Relaxed structures from a DFT study of Mn at the coincidence interface of Ir(111) with β-Si3N4(0001)

They can include metastable forms and reference structures, such as a clean host or a free molecule. Learned potentials proposed many of the starting structures, and made any amorphous part.

A slab (Ir125MnN96Si72, net moment 4.1 μB), relaxed in r2SCAN with the first 67 atoms held:
294
Lattice="13.5935 0 0 -6.7967 11.7723 0 0 0 34.08" pbc="T T F"
N 4.512 0.007 15.265
N 11.263 1.143 15.309
N 2.021 1.412 15.267
N 6.974 1.462 15.267
Si 5.238 1.579 15.294
N 4.63 4.959 15.343
N 0.153 5.286 15.309
N 8.916 5.365 15.309
N -2.256 8.92 15.267
N 1.944 9.202 15.343
N 6.962 9.406 15.343
Si -1.286 10.365 15.294
Si -4.009 11.622 15.294
Si -1.24 2.526 15.41
Si 9.57 3.73 15.41
Si -1.59 5.539 15.41
Si 5.612 6.444 15.424
Si 2.74 7.608 15.424
Si 5.184 9.514 15.424
N 11.308 3.931 15.517
N 4.512 7.856 15.495
Si 10.638 0.276 16.682
Si 7.883 1.437 16.733
Si 1.588 2.211 16.733
N 4.718 2.366 16.71
N 2.419 3.825 16.675
Si 4.221 4.007 16.731
Si 1.216 5.178 16.682
Si 8.479 6.34 16.682
N 6.784 6.451 16.665
N 2.16 6.59 16.665
N -4.545 8.058 16.675
Si -2.731 8.146 16.733
Si 7.99 9.528 16.731
Si 1.325 10.032 16.731
N -0.345 10.422 16.71
N 4.593 10.525 16.665
N -4.431 10.778 16.71
N 2.068 11.683 16.675
N -0.155 2.509 16.801
N 9.012 2.798 16.801
N -2.118 6.487 16.801
Ir 4.514 1.592 18.641
Ir 10.074 1.666 18.585
Ir 0.295 3.995 18.585
Ir 9.963 6.134 18.585
Ir -3.658 10.989 18.641
Ir -0.913 10.986 18.641
Ir -0.835 1.588 18.661
Ir 8.554 3.848 18.661
Ir 7.115 6.255 18.73
Ir -0.98 6.359 18.661
Ir 1.825 6.401 18.73
Ir 4.596 10.91 18.73
Ir 11.308 3.931 18.84
Ir 3.032 3.961 18.783
Ir 5.827 3.951 18.783
Ir 8.624 8.521 18.783
Ir 0.473 8.669 18.783
Ir 7.236 10.947 18.783
Ir 1.879 11.084 18.783
Ir 1.815 1.53 18.889
Ir 7.179 1.582 18.889
Ir 4.49 6.31 18.857
Ir 3.184 8.647 18.857
Ir 5.862 8.61 18.857
Ir -2.255 8.682 18.889
N 4.512 0.007 6.501
N 11.309 3.932 6.52
N 4.512 7.856 6.519
N 11.291 1.085 6.722
N 2.058 1.45 6.713
N 6.988 1.412 6.713
N 4.492 5.014 6.718
N 0.189 5.34 6.722
N 8.852 5.37 6.722
N -2.307 8.933 6.713
N 2.061 9.293 6.718
N 6.983 9.26 6.718
Si 2.811 0.054 6.941
Si 5.403 1.458 6.941
Si -1.474 10.283 6.942
Si 12.12 2.436 6.958
Si 9.608 3.977 6.958
Si -1.395 5.381 6.958
Si 5.325 6.362 6.957
Si 2.812 7.899 6.957
Si 5.399 9.306 6.957
N 9.045 0.006 8.084
Si 10.8 0.193 8.062
Si 8.006 1.433 8.055
Si 1.531 2.321 8.055
N 4.71 2.466 8.139
N 2.247 3.933 8.084
Si 4.002 4.121 8.058
Si 1.207 5.36 8.062
Si 8.326 6.242 8.062
N 9.041 7.855 8.084
Si -2.798 8.041 8.055
Si 8.001 9.281 8.058
Si 1.533 10.165 8.058
N -0.255 10.38 8.139
N -4.513 10.722 8.139
N -0.256 2.537 8.156
N 9.087 2.872 8.156
N -2.091 6.386 8.156
N 6.541 6.459 8.157
N 2.288 6.797 8.157
N 4.707 10.311 8.157
N 4.512 0.007 9.529
N 11.335 1.014 9.581
N 1.974 1.448 9.571
N 7.028 1.486 9.571
Si 5.262 1.639 9.603
Si -1.248 2.469 9.625
Si 9.524 3.765 9.625
N 11.309 3.932 9.559
N 4.534 4.943 9.579
N 0.229 5.412 9.581
N 8.77 5.368 9.581
Si -1.536 5.561 9.625
Si 5.549 6.394 9.624
Si 2.728 7.689 9.624
N 4.512 7.856 9.558
N -2.263 8.861 9.571
N 1.978 9.292 9.579
N 7.023 9.332 9.579
Si 5.26 9.484 9.624
Si -1.247 10.315 9.603
Si -4.072 11.614 9.603
N 9.046 0.005 11.026
Si 10.808 0.187 11.015
Si 8.009 1.441 11.005
Si 1.522 2.319 11.005
N -0.25 2.49 11.048
N 4.749 2.501 11.02
N 9.043 2.891 11.048
N 2.247 3.935 11.026
Si 4.01 4.12 11.015
Si 1.208 5.37 11.015
Si 8.316 6.237 11.015
N -2.053 6.414 11.048
N 6.546 6.411 11.047
N 2.244 6.816 11.047
N 9.04 7.854 11.026
Si -2.792 8.035 11.005
Si 7.998 9.288 11.015
Si 1.528 10.158 11.015
N -0.244 10.328 11.02
N 4.746 10.34 11.047
N -4.562 10.738 11.02
N 4.512 0.007 12.428
N 2 1.444 12.444
N 7.012 1.465 12.445
N -2.273 8.886 12.444
N 11.325 1.044 12.458
Si 5.238 1.629 12.451
Si -1.246 2.493 12.494
Si 9.543 3.751 12.494
N 11.309 3.932 12.507
N 4.529 4.974 12.465
N 0.208 5.39 12.458
N 8.8 5.361 12.458
Si -1.558 5.551 12.494
Si 5.557 6.423 12.495
Si 2.749 7.667 12.495
N 4.512 7.856 12.5
N 2.008 9.281 12.465
N 6.999 9.311 12.465
Si 5.23 9.477 12.495
Si -1.244 10.34 12.451
Si -4.052 11.598 12.451
Si 10.815 0.194 13.895
Si 8.011 1.446 13.879
Si 1.517 2.318 13.879
N -0.255 2.485 13.935
N 4.743 2.499 13.879
N 9.041 2.897 13.935
N 2.251 3.941 13.936
Si 4.031 4.121 13.905
Si 1.199 5.372 13.895
Si 8.319 6.228 13.895
N -2.047 6.413 13.935
N 6.559 6.425 13.922
N 2.25 6.797 13.922
N 9.033 7.855 13.936
Si -2.789 8.03 13.879
Si 7.987 9.307 13.905
Si 1.518 10.139 13.905
N -0.243 10.334 13.878
N 4.727 10.344 13.922
N -4.558 10.734 13.878
N 2.252 11.771 13.936
Ir 11.317 0.819 20.842
Ir 0.402 5.488 20.843
Ir 8.611 5.475 20.84
Ir 0.423 0.788 20.997
Ir 3.197 0.765 20.95
Ir 5.828 0.762 20.951
Ir 8.602 0.817 21.022
Ir -0.929 3.137 21.005
Ir 1.762 3.137 21.02
Ir 4.482 3.136 20.957
Ir 9.947 3.147 21.003
Ir 7.235 3.154 20.996
Ir -2.28 5.495 21.004
Ir 3.111 5.493 20.97
Ir 5.866 5.466 20.984
Ir -3.625 7.825 21.02
Ir -0.919 7.839 20.997
Ir 7.252 7.819 20.971
Ir 1.772 7.871 20.983
Ir 4.511 7.851 21.02
Ir -4.985 10.189 20.955
Ir 0.443 10.232 20.954
Ir 3.171 10.243 20.972
Ir 5.899 10.218 20.984
Ir -2.286 10.258 20.953
Ir 4.511 0.004 23.216
Ir 7.229 0.01 23.179
Ir 9.955 0 23.189
Ir 0.419 2.353 23.203
Ir 3.151 2.355 23.18
Ir 5.873 2.364 23.19
Ir 8.59 2.373 23.204
Ir 11.298 2.353 23.18
Ir -0.922 4.714 23.178
Ir 1.792 4.721 23.188
Ir 4.503 4.711 23.18
Ir 7.221 4.724 23.199
Ir 9.947 4.72 23.188
Ir -2.275 7.059 23.203
Ir 0.448 7.069 23.196
Ir 3.143 7.075 23.193
Ir 5.87 7.053 23.193
Ir 8.582 7.062 23.194
Ir -3.637 9.413 23.172
Ir -0.921 9.42 23.195
Ir 1.795 9.437 23.184
Ir 4.527 9.426 23.194
Ir 7.242 9.408 23.18
Ir -5.007 11.77 23.197
Ir 5.866 11.764 23.195
Ir 1.79 1.569 25.428
Ir 4.501 1.576 25.387
Ir 7.226 1.577 25.413
Ir 9.954 1.579 25.393
Ir 12.67 1.577 25.4
Ir 0.426 3.921 25.388
Ir 3.142 3.92 25.391
Ir 5.865 3.927 25.407
Ir 8.589 3.932 25.403
Ir 11.314 3.924 25.412
Ir -0.92 6.279 25.404
Ir 1.788 6.279 25.401
Ir 4.508 6.28 25.404
Ir 7.234 6.279 25.404
Ir 9.953 6.277 25.393
Ir -2.28 8.64 25.413
Ir 0.435 8.636 25.397
Ir 3.154 8.639 25.397
Ir 5.874 8.638 25.403
Ir 8.596 8.637 25.402
Ir -3.645 10.992 25.388
Ir -0.927 11 25.387
Ir 1.797 11.002 25.392
Ir 4.515 10.999 25.401
Ir 7.234 10.995 25.398
Ir 0.375 0.755 27.616
Ir 3.213 0.752 27.611
Ir 5.878 0.786 27.577
Ir 8.589 0.795 27.573
Ir 11.295 0.786 27.575
Ir 4.519 3.149 27.564
Ir 7.233 3.142 27.58
Ir 9.946 3.144 27.578
Ir -0.937 3.15 27.58
Ir 1.787 3.204 27.606
Ir -2.288 5.496 27.577
Ir 0.432 5.5 27.574
Ir 3.154 5.503 27.568
Ir 5.873 5.497 27.576
Ir 8.591 5.502 27.574
Ir -3.636 7.844 27.574
Ir 7.228 7.842 27.569
Ir -0.925 7.855 27.578
Ir 1.789 7.857 27.571
Ir 4.512 7.853 27.575
Ir -5.005 10.198 27.563
Ir -2.283 10.202 27.577
Ir 0.441 10.201 27.555
Ir 3.15 10.205 27.564
Ir 5.872 10.202 27.574
Mn 1.797 1.564 29.548

A slab (Ir125MnN96Si72, net moment 3.9 μB), relaxed in r2SCAN with the first 67 atoms held:
294
Lattice="13.5935 0 0 -6.7967 11.7723 0 0 0 34.08" pbc="T T F"
N 4.512 0.007 15.265
N 11.263 1.143 15.309
N 2.021 1.412 15.267
N 6.974 1.462 15.267
Si 5.238 1.579 15.294
N 4.63 4.959 15.343
N 0.153 5.286 15.309
N 8.916 5.365 15.309
N -2.256 8.92 15.267
N 1.944 9.202 15.343
N 6.962 9.406 15.343
Si -1.286 10.365 15.294
Si -4.009 11.622 15.294
Si -1.24 2.526 15.41
Si 9.57 3.73 15.41
Si -1.59 5.539 15.41
Si 5.612 6.444 15.424
Si 2.74 7.608 15.424
Si 5.184 9.514 15.424
N 11.308 3.931 15.517
N 4.512 7.856 15.495
Si 10.638 0.276 16.682
Si 7.883 1.437 16.733
Si 1.588 2.211 16.733
N 4.718 2.366 16.71
N 2.419 3.825 16.675
Si 4.221 4.007 16.731
Si 1.216 5.178 16.682
Si 8.479 6.34 16.682
N 6.784 6.451 16.665
N 2.16 6.59 16.665
N -4.545 8.058 16.675
Si -2.731 8.146 16.733
Si 7.99 9.528 16.731
Si 1.325 10.032 16.731
N -0.345 10.422 16.71
N 4.593 10.525 16.665
N -4.431 10.778 16.71
N 2.068 11.683 16.675
N -0.155 2.509 16.801
N 9.012 2.798 16.801
N -2.118 6.487 16.801
Ir 4.514 1.592 18.641
Ir 10.074 1.666 18.585
Ir 0.295 3.995 18.585
Ir 9.963 6.134 18.585
Ir -3.658 10.989 18.641
Ir -0.913 10.986 18.641
Ir -0.835 1.588 18.661
Ir 8.554 3.848 18.661
Ir 7.115 6.255 18.73
Ir -0.98 6.359 18.661
Ir 1.825 6.401 18.73
Ir 4.596 10.91 18.73
Ir 11.308 3.931 18.84
Ir 3.032 3.961 18.783
Ir 5.827 3.951 18.783
Ir 8.624 8.521 18.783
Ir 0.473 8.669 18.783
Ir 7.236 10.947 18.783
Ir 1.879 11.084 18.783
Ir 1.815 1.53 18.889
Ir 7.179 1.582 18.889
Ir 4.49 6.31 18.857
Ir 3.184 8.647 18.857
Ir 5.862 8.61 18.857
Ir -2.255 8.682 18.889
N 4.512 0.007 6.501
N 11.309 3.932 6.519
N 4.512 7.856 6.519
N 11.291 1.085 6.722
N 2.058 1.45 6.713
N 6.989 1.412 6.713
N 4.492 5.014 6.718
N 0.189 5.34 6.722
N 8.852 5.37 6.722
N -2.307 8.933 6.713
N 2.061 9.293 6.718
N 6.983 9.26 6.718
Si 2.811 0.054 6.941
Si 5.403 1.458 6.941
Si -1.474 10.283 6.941
Si 12.12 2.436 6.958
Si 9.608 3.977 6.958
Si -1.395 5.381 6.958
Si 5.325 6.362 6.957
Si 2.812 7.899 6.957
Si 5.399 9.306 6.957
N 9.045 0.006 8.084
Si 10.8 0.193 8.062
Si 8.006 1.433 8.055
Si 1.531 2.321 8.055
N 4.71 2.466 8.139
N 2.247 3.933 8.084
Si 4.002 4.121 8.058
Si 1.207 5.36 8.062
Si 8.326 6.242 8.062
N 9.041 7.855 8.084
Si -2.797 8.041 8.055
Si 8.001 9.281 8.058
Si 1.533 10.165 8.058
N -0.255 10.38 8.139
N -4.512 10.722 8.139
N -0.256 2.537 8.156
N 9.087 2.872 8.156
N -2.091 6.386 8.156
N 6.541 6.459 8.157
N 2.288 6.797 8.157
N 4.707 10.311 8.157
N 4.512 0.007 9.529
N 11.335 1.014 9.581
N 1.973 1.448 9.571
N 7.028 1.486 9.571
Si 5.262 1.639 9.603
Si -1.248 2.469 9.625
Si 9.524 3.765 9.625
N 11.309 3.932 9.559
N 4.535 4.943 9.579
N 0.229 5.412 9.581
N 8.77 5.368 9.581
Si -1.536 5.561 9.625
Si 5.549 6.394 9.624
Si 2.728 7.689 9.624
N 4.512 7.856 9.558
N -2.262 8.861 9.571
N 1.978 9.292 9.579
N 7.023 9.332 9.579
Si 5.26 9.484 9.624
Si -1.247 10.315 9.603
Si -4.072 11.614 9.603
N 9.046 0.005 11.026
Si 10.808 0.187 11.015
Si 8.008 1.441 11.005
Si 1.522 2.319 11.005
N -0.25 2.49 11.048
N 4.749 2.501 11.02
N 9.043 2.891 11.048
N 2.247 3.935 11.026
Si 4.01 4.12 11.015
Si 1.208 5.37 11.015
Si 8.316 6.237 11.015
N -2.053 6.414 11.048
N 6.546 6.411 11.047
N 2.244 6.816 11.047
N 9.04 7.854 11.026
Si -2.792 8.035 11.005
Si 7.998 9.288 11.015
Si 1.528 10.158 11.015
N -0.244 10.328 11.02
N 4.746 10.34 11.047
N -4.562 10.738 11.02
N 4.512 0.007 12.428
N 2 1.444 12.444
N 7.012 1.465 12.444
N -2.273 8.886 12.444
N 11.325 1.044 12.458
Si 5.238 1.629 12.451
Si -1.246 2.493 12.494
Si 9.543 3.751 12.494
N 11.309 3.932 12.507
N 4.529 4.974 12.465
N 0.208 5.39 12.458
N 8.8 5.361 12.458
Si -1.558 5.551 12.494
Si 5.557 6.423 12.495
Si 2.749 7.667 12.495
N 4.512 7.856 12.5
N 2.008 9.281 12.465
N 6.999 9.311 12.465
Si 5.23 9.477 12.495
Si -1.244 10.34 12.451
Si -4.052 11.598 12.451
Si 10.815 0.194 13.895
Si 8.011 1.446 13.879
Si 1.517 2.318 13.879
N -0.255 2.485 13.935
N 4.743 2.499 13.879
N 9.041 2.897 13.935
N 2.251 3.941 13.936
Si 4.031 4.121 13.905
Si 1.199 5.372 13.895
Si 8.319 6.228 13.895
N -2.047 6.413 13.935
N 6.559 6.425 13.922
N 2.25 6.797 13.922
N 9.033 7.855 13.936
Si -2.789 8.03 13.879
Si 7.987 9.307 13.905
Si 1.518 10.139 13.905
N -0.243 10.333 13.878
N 4.727 10.344 13.922
N -4.558 10.734 13.878
N 2.252 11.771 13.936
Ir 11.319 0.818 20.844
Ir 0.404 5.488 20.844
Ir 8.613 5.477 20.843
Ir 0.425 0.786 20.997
Ir 3.197 0.764 20.952
Ir 5.827 0.761 20.952
Ir 8.603 0.816 21.02
Ir -0.929 3.137 21.004
Ir 1.762 3.138 21.019
Ir 4.483 3.136 20.957
Ir 9.948 3.147 21.001
Ir 7.236 3.155 20.994
Ir -2.278 5.497 21.002
Ir 3.112 5.494 20.971
Ir 5.866 5.468 20.983
Ir -3.623 7.827 21.02
Ir -0.918 7.84 20.998
Ir 7.25 7.821 20.971
Ir 1.772 7.871 20.983
Ir 4.512 7.852 21.02
Ir -4.984 10.188 20.955
Ir 0.443 10.232 20.955
Ir 3.171 10.243 20.972
Ir 5.9 10.216 20.985
Ir -2.286 10.258 20.952
Ir 1.791 -0.001 23.202
Ir 4.514 0.004 23.215
Ir 7.231 0.009 23.178
Ir 9.955 -0.001 23.189
Ir 0.421 2.352 23.201
Ir 3.151 2.355 23.177
Ir 5.877 2.366 23.186
Ir 8.591 2.371 23.204
Ir 11.296 2.355 23.177
Ir -0.918 4.708 23.185
Ir 1.794 4.721 23.189
Ir 4.501 4.707 23.186
Ir 7.221 4.723 23.197
Ir 9.95 4.719 23.186
Ir -2.274 7.059 23.204
Ir 0.449 7.069 23.196
Ir 3.143 7.076 23.193
Ir 5.871 7.053 23.193
Ir 8.583 7.051 23.178
Ir -3.637 9.417 23.176
Ir -0.92 9.421 23.196
Ir 1.796 9.436 23.186
Ir 4.527 9.426 23.194
Ir 7.243 9.412 23.184
Ir 5.865 11.765 23.193
Ir 1.792 1.562 25.419
Ir 4.508 1.572 25.379
Ir 7.226 1.576 25.414
Ir 9.955 1.578 25.393
Ir 12.666 1.572 25.393
Ir 0.431 3.924 25.394
Ir 3.141 3.922 25.398
Ir 5.87 3.928 25.401
Ir 8.59 3.933 25.401
Ir 11.312 3.926 25.405
Ir -0.921 6.28 25.401
Ir 1.789 6.28 25.402
Ir 4.511 6.282 25.4
Ir 7.237 6.282 25.404
Ir 9.953 6.28 25.394
Ir -2.282 8.643 25.416
Ir 0.436 8.637 25.399
Ir 3.155 8.639 25.399
Ir 5.878 8.641 25.406
Ir 8.598 8.626 25.382
Ir -3.643 10.991 25.399
Ir -0.93 10.998 25.393
Ir 1.798 11.001 25.392
Ir 4.52 10.998 25.406
Ir 7.235 10.994 25.407
Ir 0.398 0.806 27.624
Ir 3.195 0.804 27.617
Ir 5.876 0.788 27.575
Ir 8.591 0.793 27.573
Ir 11.3 0.788 27.573
Ir -0.931 3.146 27.573
Ir 4.516 3.146 27.557
Ir 7.233 3.145 27.577
Ir 9.95 3.148 27.575
Ir 1.788 3.152 27.581
Ir -2.284 5.49 27.576
Ir 0.437 5.498 27.574
Ir 3.153 5.501 27.567
Ir 5.873 5.493 27.574
Ir 8.592 5.497 27.574
Ir -3.637 7.845 27.57
Ir 4.512 7.848 27.575
Ir 7.233 7.845 27.566
Ir -0.923 7.851 27.577
Ir 1.791 7.85 27.572
Ir -5.003 10.169 27.595
Ir -2.274 10.202 27.588
Ir 0.443 10.204 27.558
Ir 3.152 10.208 27.567
Ir 5.865 10.2 27.584
Mn -4.992 11.771 29.579

A slab (Ir125MnN96Si72, net moment 4.7 μB), relaxed in r2SCAN with the first 67 atoms held:
294
Lattice="13.5935 0 0 -6.7967 11.7723 0 0 0 34.08" pbc="T T F"
N 4.512 0.007 15.265
N 11.263 1.143 15.309
N 2.021 1.412 15.267
N 6.974 1.462 15.267
Si 5.238 1.579 15.294
N 4.63 4.959 15.343
N 0.153 5.286 15.309
N 8.916 5.365 15.309
N -2.256 8.92 15.267
N 1.944 9.202 15.343
N 6.962 9.406 15.343
Si -1.286 10.365 15.294
Si -4.009 11.622 15.294
Si -1.24 2.526 15.41
Si 9.57 3.73 15.41
Si -1.59 5.539 15.41
Si 5.612 6.444 15.424
Si 2.74 7.608 15.424
Si 5.184 9.514 15.424
N 11.308 3.931 15.517
N 4.512 7.856 15.495
Si 10.638 0.276 16.682
Si 7.883 1.437 16.733
Si 1.588 2.211 16.733
N 4.718 2.366 16.71
N 2.419 3.825 16.675
Si 4.221 4.007 16.731
Si 1.216 5.178 16.682
Si 8.479 6.34 16.682
N 6.784 6.451 16.665
N 2.16 6.59 16.665
N -4.545 8.058 16.675
Si -2.731 8.146 16.733
Si 7.99 9.528 16.731
Si 1.325 10.032 16.731
N -0.345 10.422 16.71
N 4.593 10.525 16.665
N -4.431 10.778 16.71
N 2.068 11.683 16.675
N -0.155 2.509 16.801
N 9.012 2.798 16.801
N -2.118 6.487 16.801
Ir 4.514 1.592 18.641
Ir 10.074 1.666 18.585
Ir 0.295 3.995 18.585
Ir 9.963 6.134 18.585
Ir -3.658 10.989 18.641
Ir -0.913 10.986 18.641
Ir -0.835 1.588 18.661
Ir 8.554 3.848 18.661
Ir 7.115 6.255 18.73
Ir -0.98 6.359 18.661
Ir 1.825 6.401 18.73
Ir 4.596 10.91 18.73
Ir 11.308 3.931 18.84
Ir 3.032 3.961 18.783
Ir 5.827 3.951 18.783
Ir 8.624 8.521 18.783
Ir 0.473 8.669 18.783
Ir 7.236 10.947 18.783
Ir 1.879 11.084 18.783
Ir 1.815 1.53 18.889
Ir 7.179 1.582 18.889
Ir 4.49 6.31 18.857
Ir 3.184 8.647 18.857
Ir 5.862 8.61 18.857
Ir -2.255 8.682 18.889
Mn 3.408 3.121 5.875
N 4.531 0.018 6.496
N 11.295 3.936 6.515
N 4.48 7.814 6.513
Si 5.352 1.739 6.615
N 11.294 1.079 6.713
N 6.971 1.483 6.704
N 2.162 1.551 6.693
N 4.42 4.942 6.722
N 0.185 5.326 6.711
N 8.84 5.372 6.709
N -2.29 8.947 6.724
N 6.955 9.232 6.705
N 2.051 9.306 6.712
Si 2.887 0.077 6.928
Si 12.095 2.441 6.961
Si 9.583 3.971 6.955
Si -1.407 5.38 6.958
Si 5.272 6.319 6.957
Si 2.783 7.908 6.961
Si 5.374 9.279 6.959
Si -1.485 10.323 6.953
Si 7.963 1.434 8.026
N 2.256 3.942 8.039
Si 7.988 9.296 8.038
N 9.035 0.013 8.071
Si 10.781 0.194 8.055
Si 1.512 2.328 8.098
N -0.256 2.527 8.147
Si 1.188 5.384 8.067
Si 8.319 6.242 8.052
N 6.5 6.412 8.137
N 9.028 7.866 8.069
Si -2.798 8.056 8.05
Si 1.517 10.181 8.058
N 4.693 10.305 8.145
N -0.255 10.386 8.146
N -4.568 10.787 8.099
N 4.728 2.519 8.176
N 9.087 2.871 8.157
Si 4.038 4.118 8.21
N -2.091 6.389 8.152
N 2.28 6.798 8.159
N 4.494 0.006 9.52
N 11.31 3.93 9.549
N 4.507 7.871 9.549
N 11.333 1.011 9.573
N 1.965 1.453 9.566
N 7.024 1.476 9.565
Si 5.265 1.636 9.564
Si -1.258 2.464 9.63
Si 9.515 3.763 9.618
N 4.524 4.99 9.634
N 0.229 5.409 9.577
N 8.765 5.375 9.571
Si -1.545 5.561 9.625
Si 5.55 6.43 9.642
Si 2.721 7.704 9.632
N -2.274 8.868 9.569
N 1.973 9.298 9.574
N 7.019 9.336 9.564
Si 5.256 9.5 9.62
Si -1.252 10.324 9.601
Si -4.073 11.614 9.597
N 9.044 0.006 11.018
Si 10.801 0.19 11.016
Si 8 1.441 10.996
Si 1.517 2.321 11.015
N -0.252 2.49 11.044
N 4.753 2.498 11.014
N 9.04 2.893 11.042
N 2.249 3.937 11.005
Si 1.209 5.376 11.02
Si 8.321 6.242 11.015
N -2.054 6.416 11.043
N 6.551 6.427 11.047
N 2.24 6.821 11.044
N 9.038 7.858 11.015
Si -2.794 8.041 11.005
Si 7.994 9.29 11.011
Si 1.522 10.163 11.017
N -0.249 10.329 11.018
N 4.745 10.346 11.042
N -4.573 10.743 11.007
Si 4.017 4.108 11.056
N 4.51 0.006 12.421
N 1.999 1.444 12.44
N 7.012 1.464 12.44
Si 5.24 1.628 12.446
N -2.275 8.887 12.442
Si -4.051 11.596 12.448
N 11.323 1.046 12.454
Si -1.25 2.493 12.497
Si 9.54 3.751 12.492
N 11.308 3.932 12.497
N 4.532 4.976 12.479
N 0.208 5.389 12.454
N 8.799 5.363 12.453
Si -1.56 5.551 12.495
Si 5.558 6.429 12.503
Si 2.746 7.672 12.499
N 4.51 7.858 12.491
N 2.006 9.284 12.461
N 6.997 9.312 12.458
Si 5.229 9.481 12.495
Si -1.245 10.341 12.452
N 9.049 -0.001 13.929
Si 10.813 0.196 13.898
Si 8.009 1.446 13.879
Si 1.517 2.317 13.883
N -0.255 2.485 13.93
N 4.743 2.497 13.874
N 9.04 2.898 13.93
N 2.251 3.94 13.925
Si 4.033 4.117 13.919
Si 1.198 5.372 13.899
Si 8.322 6.229 13.898
N -2.046 6.413 13.93
N 6.561 6.428 13.92
N 2.248 6.798 13.917
N 9.032 7.856 13.927
Si -2.789 8.032 13.882
Si 7.985 9.307 13.907
Si 1.517 10.14 13.909
N -0.243 10.333 13.874
N 4.727 10.345 13.917
N -4.561 10.735 13.871
Ir 11.317 0.819 20.842
Ir 0.403 5.487 20.843
Ir 8.613 5.475 20.843
Ir 0.422 0.786 20.996
Ir 3.198 0.764 20.951
Ir 5.829 0.762 20.952
Ir 8.602 0.817 21.022
Ir -0.931 3.138 21.004
Ir 1.762 3.138 21.02
Ir 4.486 3.136 20.956
Ir 9.948 3.147 21.005
Ir 7.237 3.155 20.995
Ir -2.279 5.496 21.004
Ir 3.113 5.493 20.972
Ir 5.866 5.467 20.985
Ir -3.624 7.824 21.02
Ir -0.919 7.839 20.997
Ir 7.252 7.818 20.971
Ir 1.772 7.87 20.983
Ir 4.512 7.851 21.019
Ir -4.985 10.185 20.954
Ir 0.444 10.232 20.955
Ir 3.17 10.242 20.973
Ir 5.899 10.217 20.986
Ir -2.286 10.257 20.953
Ir 1.791 -0.001 23.196
Ir 4.513 0.003 23.217
Ir 7.23 0.009 23.179
Ir 9.956 -0.001 23.189
Ir 0.423 2.351 23.203
Ir 3.149 2.353 23.18
Ir 5.869 2.363 23.196
Ir 8.591 2.371 23.204
Ir 11.303 2.352 23.188
Ir -0.918 4.71 23.185
Ir 1.794 4.721 23.189
Ir 4.5 4.707 23.187
Ir 7.221 4.724 23.196
Ir 9.948 4.72 23.186
Ir -2.273 7.059 23.204
Ir 0.449 7.069 23.196
Ir 3.142 7.075 23.193
Ir 5.87 7.053 23.193
Ir 8.582 7.062 23.19
Ir -3.638 9.418 23.178
Ir -0.92 9.42 23.196
Ir 1.795 9.435 23.186
Ir 4.526 9.426 23.194
Ir 7.243 9.414 23.186
Ir 5.867 11.762 23.195
Ir 1.791 1.57 25.413
Ir 4.506 1.572 25.39
Ir 7.228 1.578 25.413
Ir 9.953 1.58 25.393
Ir 12.666 1.572 25.403
Ir 0.428 3.928 25.392
Ir 3.143 3.927 25.395
Ir 5.871 3.93 25.4
Ir 8.589 3.933 25.403
Ir 11.309 3.928 25.404
Ir -0.921 6.281 25.403
Ir 1.788 6.282 25.404
Ir 4.51 6.282 25.403
Ir 7.235 6.278 25.404
Ir 9.953 6.277 25.394
Ir -2.279 8.638 25.413
Ir 0.436 8.636 25.401
Ir 3.154 8.639 25.401
Ir 5.874 8.635 25.402
Ir 8.597 8.629 25.395
Ir -3.638 10.987 25.391
Ir -0.924 10.998 25.39
Ir 1.797 11.001 25.396
Ir 4.514 10.998 25.404
Ir 7.23 10.991 25.4
Ir 0.437 0.785 27.582
Ir 3.156 0.786 27.575
Ir 5.87 0.786 27.577
Ir 8.591 0.795 27.575
Ir 11.305 0.787 27.575
Ir -0.929 3.146 27.576
Ir 1.787 3.139 27.573
Ir 4.513 3.145 27.56
Ir 7.228 3.143 27.579
Ir 9.954 3.146 27.577
Ir -2.284 5.491 27.577
Ir 0.439 5.495 27.576
Ir 3.15 5.498 27.569
Ir 5.871 5.494 27.576
Ir 8.591 5.501 27.576
Ir -3.638 7.849 27.573
Ir 7.232 7.848 27.569
Ir -0.926 7.855 27.579
Ir 1.79 7.852 27.575
Ir 4.513 7.852 27.576
Ir -5.006 10.206 27.561
Ir -2.284 10.209 27.578
Ir 0.437 10.205 27.56
Ir 3.155 10.208 27.569
Ir 5.876 10.21 27.575
